Relaxed point defects in GeSn3O8 (P-421m)

Each is one defect in a periodic cell, named by the atoms that it adds and removes. Nearby atoms may have rearranged, and its site needn't be the most stable one. Unless it was free, the lattice is the bulk crystal's, which may come from another functional.

One interstitial O atom (Ge10O81Sn30, charge -1, atomic moments summing to 0.9 μB), loosely relaxed in r2SCAN:
121
Lattice="9.3493 -4.6747 0 4.6747 9.3493 0 0 0 12.4716" pbc="T T T"
Sn 2.315 -0.005 0.781
Sn 6.992 -0.005 0.769
Sn 11.678 -0.002 0.769
Sn 7.003 4.674 0.756
Sn 11.66 4.666 0.759
O 3.774 -1.46 0.862
O 8.46 -1.45 0.858
O 0.862 1.457 0.859
O 5.544 1.457 0.857
O 10.22 1.452 0.865
O 3.789 3.221 0.857
O 8.455 3.203 0.855
O 13.139 3.23 0.862
O 5.551 6.145 0.861
O 10.199 6.123 0.852
O 7.918 -3.68 2.274
Ge 9.312 -2.337 2.309
O 6.021 -0.98 2.305
O 10.715 -0.982 2.306
O 3.313 0.993 2.309
O 7.979 0.96 2.296
Ge 9.334 2.336 2.312
Ge 4.686 2.355 2.309
O 6.032 3.71 2.277
O 10.695 3.701 2.3
O 7.978 5.598 2.287
O 3.301 5.662 2.294
Ge 4.68 7.035 2.314
Ge 9.326 6.977 2.309
O 6.037 8.392 2.319
O 3.708 -1.551 3.688
O 0.771 1.385 3.684
O 5.591 1.493 3.732
O 10.223 1.46 3.75
O 3.83 3.261 3.738
O 8.471 -1.454 3.767
Sn 7.01 -0.01 3.841
Sn 11.689 0.009 3.834
O 8.451 3.209 3.757
O 13.127 3.232 3.753
Sn 6.981 4.657 3.835
Sn 11.666 4.696 3.834
O 5.542 6.136 3.758
O 10.203 6.13 3.773
Sn 2.378 0.056 3.867
O 7.908 -3.764 5.433
Sn 9.408 -2.384 5.404
Sn 4.603 -2.285 5.402
O 6.166 -0.978 5.449
O 10.702 -0.809 5.448
O 3.943 0.209 5.431
O 7.901 0.914 5.442
O 2.521 1.632 5.44
Sn 4.606 2.267 5.401
Sn 9.344 2.336 5.399
O 6.071 3.745 5.437
O 10.781 3.764 5.442
O 3.232 5.602 5.439
O 7.899 5.556 5.433
Sn 4.671 7.04 5.396
O 6.119 8.471 5.431
O 8.461 -1.421 7.022
Sn 2.367 0.046 7.025
O 10.248 1.446 7.037
O 8.43 3.237 7.025
O 13.105 3.25 7.027
O 3.818 3.3 7.049
O 5.56 6.113 7.02
O 10.236 6.113 7.012
O 3.635 -1.579 7.102
Sn 7.015 -0.005 7.065
Sn 11.692 0.02 7.069
O 0.739 1.308 7.108
O 5.622 1.477 7.055
Sn 6.983 4.664 7.055
Sn 11.681 4.699 7.061
Sn 9.315 -2.327 8.646
Sn 9.336 2.344 8.635
Sn 4.679 2.351 8.64
Sn 4.682 7.037 8.63
Sn 9.338 6.977 8.642
O 7.838 -3.771 8.733
O 6.116 -0.89 8.707
O 10.808 -0.888 8.705
O 3.217 0.9 8.69
O 7.891 0.871 8.72
O 6.12 3.799 8.722
O 10.79 3.798 8.707
O 7.889 5.514 8.719
O 3.212 5.575 8.72
O 6.131 8.487 8.703
Ge 2.319 -0.003 10.144
O 3.69 -1.361 10.164
O 8.362 -1.362 10.182
Ge 6.993 -0.003 10.157
Ge 11.679 0.002 10.155
O 0.961 1.371 10.171
O 5.634 1.36 10.172
O 10.309 1.359 10.165
O 3.692 3.312 10.173
O 8.363 3.295 10.177
O 13.042 3.319 10.165
Ge 7.001 4.672 10.155
Ge 11.666 4.672 10.158
O 5.638 6.048 10.165
O 10.293 6.03 10.188
O 7.87 -3.795 11.606
O 6.113 -0.882 11.605
O 10.798 -0.879 11.604
O 3.2 0.875 11.607
O 7.875 0.871 11.607
O 6.114 3.795 11.6
O 10.796 3.778 11.6
O 3.204 5.56 11.606
O 7.877 5.553 11.599
O 6.119 8.472 11.604
Sn 9.341 -2.345 11.707
Sn 4.657 2.332 11.703
Sn 9.336 2.32 11.704
Sn 4.662 7.016 11.702
Sn 9.32 7.023 11.705

One interstitial Ge atom (Ge11O80Sn30, charge +2), loosely relaxed in r2SCAN:
121
Lattice="9.3493 -4.6747 0 4.6747 9.3493 0 0 0 12.4716" pbc="T T T"
O 8.332 -1.378 0.635
O 1.043 1.349 0.64
Sn 2.438 -0.144 0.694
Sn 6.941 0.118 0.69
Sn 11.639 4.522 0.716
Sn 7.025 4.659 0.742
Sn 2.413 4.797 0.718
O 3.816 3.278 0.84
O 10.235 6.043 0.842
O 3.98 -1.428 0.924
O 5.4 1.401 0.925
O 10.196 1.427 0.855
O 8.446 3.178 0.86
O 13.208 3.221 0.856
O 5.602 6.14 0.859
O 7.783 -3.842 2.298
Ge 8.237 -2.1 2.321
O 6.411 -1.219 2.306
O 10.943 -0.86 2.298
O 7.949 0.938 2.303
O 2.973 1.191 2.306
Ge 1.133 2.075 2.322
Ge 9.319 2.301 2.312
Ge 4.658 2.471 2.311
O 10.689 3.602 2.301
O 6.063 3.698 2.298
O 7.986 5.623 2.297
O 3.363 5.722 2.301
Ge 9.389 6.849 2.311
Ge 4.735 7.019 2.312
O 6.108 8.377 2.304
O 3.974 -1.438 3.69
O 5.405 1.412 3.69
O 10.194 1.426 3.769
O 8.453 3.189 3.761
O 13.21 3.224 3.769
O 3.809 3.277 3.783
Sn 7.025 4.66 3.848
O 10.244 6.043 3.78
O 5.598 6.13 3.761
Sn 2.447 -0.151 3.908
Sn 6.933 0.127 3.909
Sn 11.641 4.521 3.878
Sn 2.412 4.799 3.877
O 8.314 -1.368 4.009
O 1.06 1.338 4.005
O 7.931 -3.812 5.411
O 10.799 -0.892 5.412
Sn 4.659 2.342 5.427
Sn 9.33 2.321 5.424
O 6.12 3.746 5.434
O 7.934 5.576 5.432
Sn 4.726 7.001 5.424
Sn 9.396 6.981 5.425
Sn 9.365 -2.352 5.464
O 6.038 -0.843 5.47
O 3.338 0.82 5.471
O 7.834 0.988 5.486
O 10.797 3.699 5.493
O 3.256 5.625 5.492
O 6.218 8.336 5.484
O 3.791 -1.488 7.037
O 8.443 -1.439 7.041
O 0.937 1.409 7.04
O 10.219 1.393 7.028
O 5.588 1.457 7.038
O 3.75 3.235 7.027
O 8.471 3.259 7.034
O 13.186 3.255 7.028
O 5.585 6.065 7.034
O 10.308 6.089 7.024
Sn 2.381 -0.028 7.093
Sn 7 -0.002 7.094
Sn 11.669 -0.013 7.077
Sn 7.027 4.662 7.075
Sn 11.737 4.66 7.077
Sn 9.365 -2.352 8.633
Sn 4.682 2.348 8.634
Sn 9.36 2.338 8.634
Sn 4.694 6.983 8.634
Sn 9.376 6.973 8.633
O 7.927 -3.806 8.712
O 6.124 -0.89 8.71
O 10.804 -0.898 8.712
O 3.255 0.863 8.711
O 7.892 0.884 8.71
O 6.136 3.79 8.709
O 10.848 3.765 8.702
O 7.918 5.534 8.709
O 3.205 5.557 8.703
O 6.163 8.436 8.71
O 8.374 -1.37 10.15
Ge 2.382 -0.03 10.129
Ge 6.998 0.001 10.128
Ge 11.673 -0.006 10.141
Ge 7.027 4.662 10.144
Ge 11.729 4.652 10.14
O 3.73 -1.41 10.157
O 1.006 1.34 10.151
O 10.304 1.337 10.162
O 5.649 1.381 10.158
O 3.687 3.313 10.161
O 8.39 3.318 10.159
O 13.099 3.31 10.163
O 5.666 6.006 10.16
O 10.367 6.009 10.161
O 7.9 -3.838 11.626
Sn 9.363 -2.352 11.643
O 10.828 -0.866 11.626
O 6.085 -0.84 11.577
O 3.293 0.813 11.579
O 7.841 0.935 11.562
O 10.811 3.726 11.554
O 6.141 3.771 11.607
O 7.913 5.55 11.609
O 3.241 5.596 11.555
O 6.214 8.387 11.565
Sn 4.654 2.342 11.675
Sn 9.33 2.317 11.679
Sn 4.724 7.005 11.68
Sn 9.399 6.979 11.675

One interstitial Sn atom (Ge10O80Sn31, charge +4), loosely relaxed in r2SCAN:
121
Lattice="9.3493 -4.6747 0 4.6747 9.3493 0 0 0 12.4716" pbc="T T T"
Sn 2.406 -0.054 0.722
Sn 7.023 0.208 0.701
O 0.972 1.406 0.678
Sn 11.736 4.438 0.696
Sn 6.99 4.571 0.724
Sn 2.444 4.787 0.719
O 3.811 -1.555 0.862
O 5.521 1.508 0.872
O 10.323 1.543 0.854
O 8.449 3.132 0.86
O 3.762 3.219 0.852
O 13.243 3.15 0.86
O 5.669 6.13 0.856
O 8.255 -1.6 0.972
O 10.455 6.245 1.027
O 8.029 -3.854 2.302
Sn 9.783 -2.358 2.322
Ge 7.033 -2.333 2.3
O 6.058 -0.822 2.299
O 10.813 -0.722 2.298
O 8.081 0.922 2.299
O 3.257 0.991 2.303
Ge 9.382 2.327 2.311
Ge 4.626 2.389 2.312
O 6.005 3.697 2.3
O 10.697 3.733 2.3
O 8.011 5.447 2.298
O 3.432 5.664 2.302
Ge 9.046 6.867 2.313
Ge 4.8 6.962 2.314
O 6.095 8.395 2.304
O 8.252 -1.597 3.641
O 10.457 6.244 3.579
O 5.532 1.514 3.749
O 3.809 -1.554 3.759
O 10.326 1.544 3.769
O 8.444 3.128 3.763
O 13.236 3.15 3.768
O 3.754 3.215 3.775
O 5.671 6.127 3.77
Sn 2.409 -0.058 3.88
Sn 7.027 0.205 3.893
Sn 11.731 4.443 3.899
Sn 6.992 4.569 3.867
Sn 2.443 4.789 3.874
O 0.983 1.403 3.964
O 7.921 -3.804 5.395
Sn 4.74 -2.348 5.439
O 6.129 -0.879 5.392
O 10.713 -0.844 5.384
Sn 4.648 2.348 5.43
Sn 9.375 2.325 5.432
O 8.045 5.501 5.39
Sn 4.777 6.973 5.438
Sn 9.333 -2.346 5.478
O 3.34 0.818 5.452
O 8.008 0.85 5.485
O 6.097 3.77 5.48
O 10.744 3.799 5.487
O 3.321 5.567 5.495
O 6.173 8.413 5.46
O 3.801 -1.477 7.025
O 8.411 -1.477 7.046
O 0.949 1.43 7.03
O 5.613 1.444 7.015
O 10.304 1.447 7.029
O 3.726 3.193 7.035
O 8.455 3.203 7.029
O 13.165 3.229 7.011
O 5.671 6.11 7.045
O 10.345 6.128 7.024
Sn 2.381 -0.021 7.088
Sn 7.006 -0.013 7.092
Sn 2.335 4.656 7.076
Sn 7.073 4.663 7.078
Sn 11.744 4.664 7.094
Sn 9.389 -2.355 8.638
Sn 4.709 2.335 8.635
Sn 9.377 2.323 8.633
Sn 4.702 6.99 8.634
Sn 9.383 6.989 8.637
O 7.958 -3.818 8.717
O 6.121 -0.878 8.716
O 10.785 -0.868 8.712
O 3.272 0.854 8.713
O 7.927 0.851 8.709
O 6.153 3.793 8.701
O 10.832 3.795 8.71
O 3.253 5.532 8.7
O 7.977 5.51 8.712
O 6.157 8.457 8.712
Ge 2.381 -0.023 10.136
Ge 7.011 -0.007 10.13
Ge 2.344 4.672 10.138
Ge 7.063 4.652 10.137
Ge 11.74 4.66 10.132
O 5.735 6.031 10.146
O 3.733 -1.406 10.168
O 8.351 -1.4 10.156
O 1.019 1.36 10.164
O 5.684 1.372 10.18
O 10.369 1.373 10.161
O 3.67 3.283 10.153
O 8.388 3.277 10.16
O 13.089 3.293 10.183
O 10.404 6.048 10.171
O 7.907 -3.836 11.648
Sn 9.34 -2.346 11.633
O 6.152 -0.853 11.649
O 3.295 0.816 11.595
O 7.975 0.846 11.561
O 6.126 3.781 11.565
O 10.779 3.801 11.56
O 7.99 5.494 11.647
O 3.294 5.554 11.552
O 6.191 8.443 11.588
Sn 4.739 -2.351 11.663
O 10.773 -0.836 11.653
Sn 4.643 2.348 11.672
Sn 9.375 2.326 11.671
Sn 4.78 6.977 11.668

One interstitial Sn atom (Ge10O80Sn31, charge +2), loosely relaxed in r2SCAN:
121
Lattice="9.3493 -4.6747 0 4.6747 9.3493 0 0 0 12.4716" pbc="T T T"
O 1.028 1.255 0.527
O 8.313 -1.391 0.622
Sn 2.455 -0.187 0.666
Sn 6.951 0.134 0.678
Sn 11.641 4.513 0.708
Sn 7.019 4.662 0.735
Sn 2.426 4.848 0.709
O 10.207 1.475 0.841
O 13.215 3.225 0.85
O 10.248 6.039 0.841
O 3.983 -1.46 0.922
O 5.428 1.43 0.914
O 3.762 3.247 0.856
O 8.426 3.178 0.86
O 5.624 6.163 0.855
O 7.783 -3.852 2.298
Ge 8.131 -2.082 2.325
O 6.387 -1.198 2.306
O 10.885 -0.676 2.295
O 7.959 0.935 2.303
O 3.078 1.098 2.309
Sn 1.196 2.068 2.335
Ge 9.317 2.314 2.311
Ge 4.67 2.466 2.31
O 10.682 3.615 2.301
O 6.036 3.726 2.296
O 7.986 5.607 2.297
O 3.402 5.74 2.299
Ge 9.386 6.82 2.309
Ge 4.751 7.034 2.311
O 6.111 8.396 2.306
O 3.984 -1.473 3.691
O 5.432 1.442 3.699
O 10.203 1.471 3.782
O 3.754 3.248 3.766
O 8.432 3.187 3.759
O 13.218 3.227 3.777
O 10.256 6.039 3.779
O 5.616 6.148 3.763
Sn 2.47 -0.2 3.936
Sn 6.941 0.144 3.922
Sn 11.642 4.512 3.886
Sn 7.019 4.662 3.852
Sn 2.426 4.851 3.881
O 8.288 -1.379 4.03
O 1.048 1.23 4.139
O 7.91 -3.805 5.423
O 10.793 -0.883 5.396
Sn 4.646 2.348 5.427
Sn 9.322 2.337 5.428
O 6.098 3.759 5.432
O 7.943 5.565 5.436
Sn 4.734 7 5.431
Sn 9.409 6.968 5.433
Sn 9.356 -2.354 5.49
O 6.034 -0.838 5.471
O 3.367 0.796 5.477
O 7.842 0.99 5.497
O 10.793 3.701 5.501
O 3.267 5.626 5.506
O 6.267 8.276 5.513
O 3.808 -1.485 7.039
O 10.218 1.398 7.024
O 5.59 1.469 7.035
O 3.737 3.231 7.027
O 8.465 3.262 7.039
O 13.194 3.26 7.027
O 5.573 6.051 7.04
O 10.309 6.081 7.032
O 8.44 -1.434 7.053
Sn 2.389 -0.03 7.099
Sn 6.992 0.002 7.097
Sn 11.658 -0.016 7.077
O 0.942 1.405 7.055
Sn 7.023 4.663 7.075
Sn 11.736 4.654 7.082
Sn 9.365 -2.358 8.636
Sn 4.681 2.35 8.633
Sn 9.359 2.335 8.632
Sn 4.693 6.981 8.633
Sn 9.375 6.97 8.631
O 7.925 -3.809 8.712
O 6.122 -0.888 8.712
O 10.795 -0.896 8.713
O 3.264 0.86 8.71
O 7.888 0.89 8.709
O 6.134 3.788 8.707
O 10.847 3.759 8.703
O 7.912 5.537 8.706
O 3.198 5.558 8.701
O 6.174 8.423 8.707
O 8.37 -1.367 10.142
Ge 2.39 -0.036 10.12
Ge 6.993 0.006 10.124
Ge 11.665 -0.005 10.138
O 1.013 1.333 10.137
Ge 7.023 4.664 10.139
Ge 11.729 4.65 10.137
O 3.745 -1.412 10.154
O 10.303 1.342 10.163
O 5.649 1.389 10.161
O 3.679 3.312 10.158
O 8.383 3.321 10.152
O 13.103 3.312 10.16
O 5.659 5.997 10.153
O 10.366 6.004 10.152
O 10.807 3.728 11.546
O 3.254 5.601 11.541
O 6.244 8.347 11.536
O 7.887 -3.835 11.616
Sn 9.36 -2.355 11.62
O 10.825 -0.855 11.635
O 6.084 -0.835 11.577
O 3.313 0.795 11.572
O 7.851 0.936 11.551
O 6.124 3.778 11.607
O 7.916 5.545 11.604
Sn 4.641 2.348 11.675
Sn 9.323 2.333 11.674
Sn 4.732 7.007 11.673
Sn 9.41 6.97 11.668

O in place of one Ge atom (Ge9O81Sn30, charge -2), loosely relaxed in r2SCAN:
120
Lattice="9.3493 -4.6747 0 4.6747 9.3493 0 0 0 12.4716" pbc="T T T"
O 8.122 -1.75 0.748
O 1.004 1.407 0.711
Sn 11.636 4.624 0.691
Sn 2.344 0.017 0.751
Sn 6.938 0.007 0.793
O 13.156 3.242 0.838
Sn 2.363 4.686 0.799
Sn 7.008 4.677 0.767
O 5.577 6.143 0.841
O 3.799 -1.46 0.853
O 5.569 1.488 0.868
O 10.266 1.528 0.856
O 3.838 3.23 0.852
O 8.467 3.226 0.867
O 10.23 6.131 0.86
O 8.393 -2.28 2.068
O 8.016 -3.721 2.162
Ge 4.657 -2.316 2.317
O 5.986 -0.932 2.333
O 10.778 -0.845 2.276
O 3.37 0.942 2.307
O 8 0.939 2.276
Ge 4.651 2.345 2.327
Ge 9.351 2.321 2.315
O 6.04 3.718 2.302
O 10.731 3.736 2.305
O 7.996 5.648 2.3
O 3.377 5.722 2.314
Ge 4.701 7.043 2.304
O 6.084 8.34 2.286
O 8.463 3.232 3.74
O 13.179 3.297 3.748
O 3.763 -1.467 3.759
Sn 2.312 0.031 3.845
Sn 11.667 -0.018 3.804
O 5.592 1.49 3.754
O 10.231 1.5 3.774
O 3.83 3.226 3.787
Sn 7.006 4.682 3.834
Sn 11.695 4.711 3.844
O 5.578 6.15 3.768
O 10.253 6.167 3.76
Sn 7.01 0.027 3.886
O 0.921 1.36 3.927
O 8.408 -1.253 4.131
Sn 4.658 -2.306 5.407
Sn 9.403 -2.343 5.366
Sn 4.7 2.32 5.42
Sn 9.342 2.355 5.403
O 10.778 3.779 5.436
O 3.236 5.617 5.418
O 7.94 5.565 5.443
Sn 4.678 7.03 5.388
O 7.909 -3.777 5.457
O 10.857 -0.899 5.479
O 5.985 -0.8 5.503
O 3.334 0.842 5.482
O 7.807 1.069 5.511
O 6.123 3.773 5.452
O 6.184 8.357 5.484
O 10.255 1.44 7.026
O 13.126 3.235 7.03
O 3.804 3.258 7.042
O 5.561 6.078 7.023
O 10.267 6.113 7.016
O 3.748 -1.479 7.061
O 8.463 -1.434 7.058
Sn 2.347 -0.003 7.068
Sn 7.036 -0.006 7.077
O 0.918 1.425 7.053
O 5.609 1.455 7.074
O 8.483 3.286 7.051
Sn 2.363 4.691 7.062
Sn 7.018 4.678 7.072
Sn 11.699 4.678 7.056
Sn 9.363 -2.328 8.636
Sn 4.684 2.334 8.649
Sn 9.358 2.334 8.636
Sn 4.694 7 8.628
Sn 9.375 6.994 8.631
O 7.903 -3.798 8.699
O 6.151 -0.891 8.726
O 10.82 -0.868 8.715
O 3.262 0.851 8.707
O 7.928 0.856 8.736
O 6.138 3.795 8.715
O 10.811 3.794 8.696
O 7.908 5.542 8.719
O 3.221 5.563 8.718
O 6.156 8.438 8.703
O 3.721 -1.402 10.147
Ge 2.37 -0.028 10.143
O 1.017 1.338 10.113
O 13.057 3.287 10.147
Ge 11.703 4.665 10.127
O 8.396 -1.411 10.217
Ge 7.037 -0.03 10.17
Ge 11.682 0.003 10.169
O 5.7 1.384 10.174
O 10.324 1.373 10.169
O 3.705 3.308 10.173
O 8.365 3.284 10.17
Ge 7.016 4.665 10.156
O 5.651 6.018 10.162
O 10.336 6.031 10.166
O 10.773 3.773 11.549
O 7.902 -3.857 11.559
O 6.096 -0.859 11.597
O 10.793 -0.846 11.608
O 3.308 0.817 11.559
O 7.919 0.817 11.647
O 6.141 3.789 11.602
O 7.908 5.536 11.601
O 3.227 5.559 11.609
O 6.192 8.409 11.562
Sn 9.45 -2.436 11.715
Sn 4.678 2.33 11.702
Sn 9.329 2.315 11.708
Sn 4.692 7.019 11.694
Sn 9.347 7.005 11.699

O in place of one Ge atom (Ge9O81Sn30, charge -4), loosely relaxed in r2SCAN:
120
Lattice="9.3493 -4.6747 0 4.6747 9.3493 0 0 0 12.4716" pbc="T T T"
O 8.424 -1.278 0.204
O 0.969 1.352 0.744
Sn 2.333 -0.005 0.77
Sn 7.004 0.009 0.831
O 3.865 3.226 0.841
O 13.166 3.184 0.836
O 8.478 3.251 0.848
Sn 2.337 4.647 0.785
Sn 7.02 4.671 0.774
Sn 11.71 4.672 0.796
O 3.748 -1.492 0.856
O 10.185 1.425 0.861
O 5.56 1.462 0.871
O 5.596 6.123 0.855
O 10.226 6.152 0.873
O 8.361 -1.321 1.709
O 7.932 -3.858 2.306
Ge 4.66 -2.319 2.337
O 10.892 -0.948 2.297
O 3.36 0.937 2.315
Ge 4.66 2.33 2.327
Ge 9.328 2.331 2.334
O 10.665 3.633 2.309
O 6.052 3.703 2.312
O 7.998 5.636 2.311
O 3.37 5.697 2.305
Ge 4.685 7.028 2.322
O 6.07 8.315 2.311
O 5.846 -0.865 2.355
O 7.854 1.182 2.356
O 3.711 -1.501 3.79
O 10.197 1.439 3.793
O 5.563 1.472 3.78
O 3.852 3.231 3.798
O 13.16 3.192 3.801
O 8.494 3.28 3.809
Sn 2.327 4.649 3.814
Sn 7.018 4.673 3.848
Sn 11.701 4.682 3.816
O 5.586 6.113 3.783
O 10.205 6.145 3.793
Sn 2.312 0.01 3.853
Sn 7.002 0.01 3.857
O 0.963 1.365 3.936
O 8.362 -1.307 4.054
Sn 9.362 -2.356 5.318
Sn 4.656 -2.315 5.417
Sn 4.696 2.313 5.419
Sn 9.35 2.337 5.413
O 10.794 3.753 5.449
O 3.246 5.573 5.445
Sn 4.686 6.988 5.406
O 7.908 -3.805 5.475
O 10.821 -0.908 5.476
O 5.983 -0.806 5.508
O 3.336 0.827 5.498
O 7.813 1.044 5.509
O 6.123 3.764 5.474
O 7.921 5.572 5.477
O 6.171 8.343 5.504
O 8.449 -1.433 7.025
O 0.906 1.423 7.038
O 10.259 1.428 7.043
O 3.793 3.239 7.044
O 13.124 3.206 7.046
O 5.56 6.054 7.048
O 10.268 6.099 7.032
O 3.753 -1.481 7.076
Sn 2.335 -0.008 7.07
Sn 7.027 -0.006 7.078
O 5.61 1.456 7.07
O 8.497 3.274 7.063
Sn 2.345 4.661 7.059
Sn 7.029 4.664 7.085
Sn 11.703 4.66 7.062
Sn 9.338 -2.327 8.606
Sn 4.686 2.326 8.644
Sn 4.689 6.988 8.642
Sn 9.387 6.99 8.643
O 7.901 -3.818 8.71
O 6.149 -0.89 8.726
O 10.827 -0.889 8.708
O 3.264 0.836 8.7
O 7.916 0.873 8.726
Sn 9.366 2.323 8.653
O 6.156 3.78 8.722
O 10.82 3.78 8.718
O 3.222 5.546 8.713
O 7.911 5.548 8.723
O 6.161 8.413 8.701
Ge 2.384 -0.052 10.14
O 1.03 1.304 10.054
O 5.666 1.366 10.147
O 3.724 -1.413 10.153
O 8.411 -1.395 10.151
Ge 7.049 -0.027 10.192
O 10.331 1.354 10.182
O 3.743 3.306 10.158
O 8.41 3.322 10.167
O 13.061 3.27 10.159
Ge 2.359 4.657 10.167
Ge 7.035 4.662 10.165
Ge 11.704 4.652 10.171
O 5.652 6.003 10.164
O 10.341 6.026 10.181
O 7.918 -3.862 11.572
O 10.896 -0.927 11.559
O 6.054 -0.809 11.608
O 3.282 0.823 11.561
O 7.799 0.987 11.598
O 6.153 3.784 11.598
O 10.81 3.778 11.62
O 7.907 5.549 11.601
O 3.233 5.551 11.611
O 6.184 8.403 11.554
Sn 9.52 -2.514 11.672
Sn 4.693 -2.334 11.72
Sn 4.7 2.306 11.701
Sn 9.346 2.325 11.722
Sn 4.698 6.993 11.71

O in place of one Ge atom (Ge9O81Sn30, charge -1, atomic moments summing to 0.9 μB), loosely relaxed in r2SCAN:
120
Lattice="9.3493 -4.6747 0 4.6747 9.3493 0 0 0 12.4716" pbc="T T T"
O 1.01 1.42 0.689
Sn 11.634 4.625 0.689
Sn 2.358 0.002 0.756
Sn 6.931 0.033 0.8
O 13.164 3.269 0.844
Sn 2.352 4.695 0.789
Sn 6.999 4.679 0.768
O 5.573 6.153 0.845
O 8.242 -1.718 0.865
O 3.81 -1.466 0.857
O 5.553 1.492 0.868
O 10.267 1.543 0.862
O 3.823 3.236 0.852
O 8.468 3.23 0.871
O 10.233 6.125 0.862
O 8.687 -2.378 2.057
O 7.963 -3.642 2.207
O 6.019 -0.967 2.322
O 10.767 -0.841 2.28
O 3.359 0.948 2.305
O 7.993 0.945 2.288
Ge 9.343 2.329 2.316
Ge 4.638 2.356 2.323
O 6.031 3.719 2.303
O 10.747 3.756 2.309
O 7.99 5.643 2.301
O 3.368 5.728 2.308
Ge 4.698 7.045 2.308
Ge 9.33 7.014 2.319
O 6.072 8.356 2.286
O 8.462 3.231 3.747
O 3.778 -1.465 3.756
Sn 2.318 0.023 3.845
Sn 11.672 0.001 3.807
O 5.573 1.495 3.755
O 10.236 1.516 3.768
O 3.813 3.229 3.783
O 13.175 3.302 3.755
Sn 6.999 4.682 3.836
O 5.573 6.156 3.766
O 10.248 6.153 3.766
Sn 6.971 0.038 3.871
O 0.908 1.357 3.903
Sn 11.67 4.683 3.879
O 8.376 -1.328 3.994
Sn 9.404 -2.357 5.359
Sn 4.65 -2.315 5.409
Sn 4.684 2.33 5.418
Sn 9.337 2.347 5.408
O 6.113 3.773 5.449
O 3.237 5.611 5.423
O 7.932 5.561 5.445
Sn 4.68 7.027 5.395
O 7.894 -3.761 5.456
O 10.804 -0.874 5.462
O 6.021 -0.833 5.489
O 3.326 0.844 5.477
O 7.861 0.979 5.482
O 10.769 3.773 5.462
O 6.185 8.36 5.48
O 8.453 -1.439 7.021
O 0.923 1.424 7.042
O 10.255 1.445 7.03
O 3.782 3.245 7.041
O 13.13 3.247 7.03
O 8.451 3.252 7.046
O 5.558 6.079 7.028
O 10.261 6.11 7.02
O 3.763 -1.469 7.06
Sn 2.351 -0.009 7.07
Sn 7.023 -0.007 7.088
O 5.617 1.461 7.06
Sn 2.352 4.69 7.059
Sn 7.011 4.674 7.074
Sn 11.698 4.683 7.07
Sn 9.363 -2.325 8.616
Sn 4.686 2.329 8.648
Sn 9.355 2.336 8.639
Sn 4.688 7.003 8.631
Sn 9.37 6.991 8.635
O 7.905 -3.789 8.703
O 6.151 -0.896 8.733
O 10.808 -0.863 8.709
O 3.266 0.847 8.706
O 7.929 0.847 8.738
O 6.127 3.796 8.719
O 10.806 3.799 8.701
O 7.905 5.536 8.72
O 3.218 5.565 8.715
O 6.158 8.436 8.705
Ge 2.375 -0.032 10.142
O 1.022 1.337 10.099
Ge 11.701 4.673 10.129
O 3.73 -1.397 10.157
O 8.397 -1.408 10.201
Ge 7.035 -0.029 10.176
Ge 11.68 0.01 10.163
O 5.695 1.373 10.185
O 10.323 1.377 10.171
O 3.693 3.304 10.168
O 8.357 3.279 10.173
O 13.058 3.304 10.153
Ge 7.01 4.667 10.158
O 5.649 6.026 10.165
O 10.337 6.032 10.169
O 10.778 3.78 11.55
O 7.897 -3.828 11.576
O 6.14 -0.892 11.625
O 10.784 -0.842 11.603
O 3.295 0.824 11.568
O 6.133 3.793 11.605
O 7.905 5.534 11.604
O 3.224 5.563 11.607
O 6.183 8.424 11.569
Sn 9.449 -2.425 11.668
O 7.93 0.807 11.658
Sn 4.668 2.341 11.698
Sn 9.33 2.32 11.707
Sn 4.688 7.021 11.695
Sn 9.349 6.999 11.701
